Relaxed surfaces of BaIrP (P213)

Miller indices refer to the conventional cell with roughly a = 6.5 Å. A slab's termination, or an adsorbate's site, needn't be the most stable one. Unless it was free, the lattice is the bulk crystal's, which may come from another functional.

A (110) slab (12 Ba, 12 Ir and 12 P atoms), relaxed in r2SCAN+rVV10:
36
Lattice="6.4752 0 0 0 9.1573 0 0 0 29.4519" pbc="T T F"
Ba 0.776 0.388 8.016
Ba 2.44 5.518 8.845
P 4.257 8.222 9.086
Ir 0.567 3.155 9.404
Ir 5.915 6.88 9.836
P 5.421 4.666 9.909
Ir 2.58 9.114 10.342
P 2.374 2.254 10.377
Ba 5.58 1.173 11.285
Ir 3.871 3.718 11.311
P 0.986 7.725 11.296
Ba 4.075 6.871 12.387
Ba 0.853 4.589 12.489
Ba 2.386 1.098 13.574
P 4.227 3.698 13.595
Ir 0.634 7.756 13.577
P 5.484 0 14.458
Ir 5.847 2.297 14.46
Ir 2.609 4.571 14.992
P 2.247 6.868 14.994
P 0.989 3.17 15.857
Ba 5.624 5.77 15.877
Ir 3.872 8.269 15.874
Ba 4.091 2.279 16.963
Ba 0.837 9.154 17.065
Ir 0.634 3.15 18.14
Ba 2.342 5.695 18.167
P 4.224 8.3 18.156
P 5.611 4.614 19.075
Ir 5.818 6.911 19.11
P 2.183 2.202 19.543
Ir 2.678 9.146 19.616
Ir 3.804 3.713 20.048
P 1.019 7.803 20.366
Ba 5.678 1.35 20.607
Ba 4.014 6.48 21.436

A (110) slab (12 Ba, 12 Ir and 12 P atoms), relaxed in r2SCAN+rVV10:
36
Lattice="6.4752 0 0 0 9.1573 0 0 0 29.6199" pbc="T T F"
Ba 4.364 6.727 8.107
Ba 2.241 1.273 8.904
P 4.252 3.753 9.278
Ir 0.547 7.831 9.417
P 5.393 0.142 9.949
Ir 5.887 2.363 9.945
Ir 2.502 4.59 10.413
P 2.287 6.855 10.506
P 0.995 3.155 11.412
Ba 5.67 5.751 11.427
Ir 3.853 8.319 11.353
Ba 4.071 2.317 12.459
Ba 0.83 0.033 12.553
Ba 2.403 5.682 13.648
P 4.24 8.275 13.644
Ir 0.63 3.181 13.688
P 5.492 4.594 14.556
Ir 5.853 6.887 14.565
P 2.254 2.274 15.064
Ir 2.615 9.138 15.055
Ir 3.868 3.687 15.932
Ba 5.64 1.186 15.972
P 1.002 7.75 15.976
Ba 4.068 6.835 17.067
Ba 0.834 4.551 17.161
Ba 2.432 1.117 18.193
P 4.233 3.713 18.208
Ir 0.615 7.706 18.266
P 5.524 0.013 19.114
Ir 5.74 2.278 19.206
Ir 2.65 4.505 19.675
P 2.156 6.726 19.671
Ir 3.785 8.194 20.203
P 1.015 3.115 20.342
Ba 5.479 5.595 20.716
Ba 1.126 0.141 21.513

A (210) slab (16 Ba, 16 Ir and 16 P atoms), relaxed in r2SCAN+rVV10:
48
Lattice="6.4752 0 0 0 14.4789 0 0 0 26.8209" pbc="T T F"
Ir 0.626 10.634 8.326
Ir 1.942 7.873 8.372
Ba 2.524 13.165 8.571
Ba 0.841 2.428 8.714
P 1.089 5.812 8.725
Ba 5.386 8.24 9.047
P 2.527 9.872 9.078
P 5.664 12.112 9.23
Ba 4.033 4.674 9.39
P 4.281 1.337 9.547
Ir 5.936 14.248 9.901
Ir 4.076 10.821 10.329
Ir 0.561 5.103 10.816
Ir 2.565 1.723 11.053
Ba 2.35 7.596 11.53
P 1.011 0.078 11.556
Ba 0.886 11.185 11.699
P 2.21 3.861 11.84
P 5.434 6.244 12.013
Ba 4.078 13.416 12.338
Ba 5.599 2.526 12.354
P 4.241 10.046 12.497
Ir 5.84 8.41 12.744
Ir 3.843 4.936 13.081
Ir 0.605 13.887 13.74
Ir 2.602 10.412 14.077
P 1.003 8.777 14.324
Ba 2.362 1.818 14.467
Ba 0.841 5.406 14.483
P 2.196 12.579 14.808
P 5.447 0.483 14.981
Ba 4.124 7.637 15.122
P 4.248 4.266 15.265
Ba 5.588 11.227 15.291
Ir 5.803 2.62 15.768
Ir 3.798 13.72 16.005
Ir 0.838 8.002 16.492
Ir 2.698 4.575 16.92
P 1.043 3.007 17.274
Ba 0.795 14.148 17.431
P 2.426 6.71 17.591
P 5.765 8.951 17.743
Ba 2.148 10.583 17.774
Ba 4.079 1.916 18.107
P 4.327 13.011 18.096
Ba 5.762 5.658 18.249
Ir 5.18 10.95 18.449
Ir 3.863 8.188 18.495

A (201) slab (16 Ba, 16 Ir and 16 P atoms), relaxed in r2SCAN+rVV10:
48
Lattice="6.4752 0 0 0 14.4789 0 0 0 26.8241" pbc="T T F"
P 4.232 14.328 8.173
P 2.488 3.265 8.368
Ba 2.205 11.921 8.439
Ba 4.063 8.327 8.642
Ir 2.576 1.102 8.896
Ir 3.744 5.027 8.94
Ba 5.71 2.555 9.07
Ir 5.885 13.248 9.184
Ba 0.825 6.154 9.418
Ir 0.553 9.542 9.697
P 5.373 11.109 9.801
P 0.994 0.069 10.238
P 4.309 5.755 10.95
P 2.268 9.084 11.087
Ir 3.816 10.738 11.449
Ba 4.084 14.113 11.542
Ba 2.444 3.215 11.665
Ir 2.585 6.955 11.879
Ir 5.897 4.617 12.119
Ba 0.819 11.952 12.307
Ir 0.661 0.838 12.393
Ba 5.659 8.382 12.351
P 5.522 2.447 12.802
P 0.995 5.911 13.212
P 4.233 11.464 13.613
P 2.285 0.449 14.022
Ir 3.899 2.058 14.431
Ba 4.057 5.423 14.517
Ba 2.421 8.993 14.473
Ir 2.659 12.757 14.705
Ir 5.823 10.419 14.945
Ba 5.682 14.16 15.159
Ba 0.846 3.261 15.282
Ir 0.579 6.636 15.375
P 5.506 8.29 15.737
P 1.071 11.619 15.874
P 4.232 2.827 16.586
P 2.136 6.265 17.023
Ir 3.791 7.832 17.128
Ba 4.063 11.221 17.406
Ir 2.647 4.126 17.64
Ba 2.473 0.341 17.754
Ir 5.813 1.794 17.928
Ir 0.507 12.347 17.884
Ba 0.825 9.048 18.182
Ba 5.443 5.454 18.385
P 5.726 14.11 18.456
P 0.994 3.047 18.651

A (100) slab (8 Ba, 8 Ir and 8 P atoms), relaxed in r2SCAN+rVV10:
24
Lattice="6.4752 0 0 0 6.4752 0 0 0 27.4931" pbc="T T F"
Ba 2.615 5.454 7.695
P 0.889 2.315 8.344
Ir 0.073 0.279 8.401
Ba 4.065 2.321 9.631
Ir 0.638 4.074 9.691
P 5.263 5.42 9.651
Ir 3.697 5.856 11.178
Ba 0.765 0.877 11.394
P 2.12 4.213 11.465
P 4.167 1.01 12.76
Ba 5.569 4.093 12.914
Ir 2.517 2.618 13.073
Ir 5.754 0.619 14.42
Ba 2.332 5.62 14.58
P 0.929 2.228 14.733
P 5.358 5.5 16.028
Ba 4.002 2.361 16.1
Ir 0.46 3.857 16.315
P 2.026 4.292 17.842
Ir 3.875 5.639 17.802
Ba 0.828 0.917 17.862
P 4.126 0.923 19.149
Ir 3.31 2.959 19.092
Ba 5.853 4.259 19.798
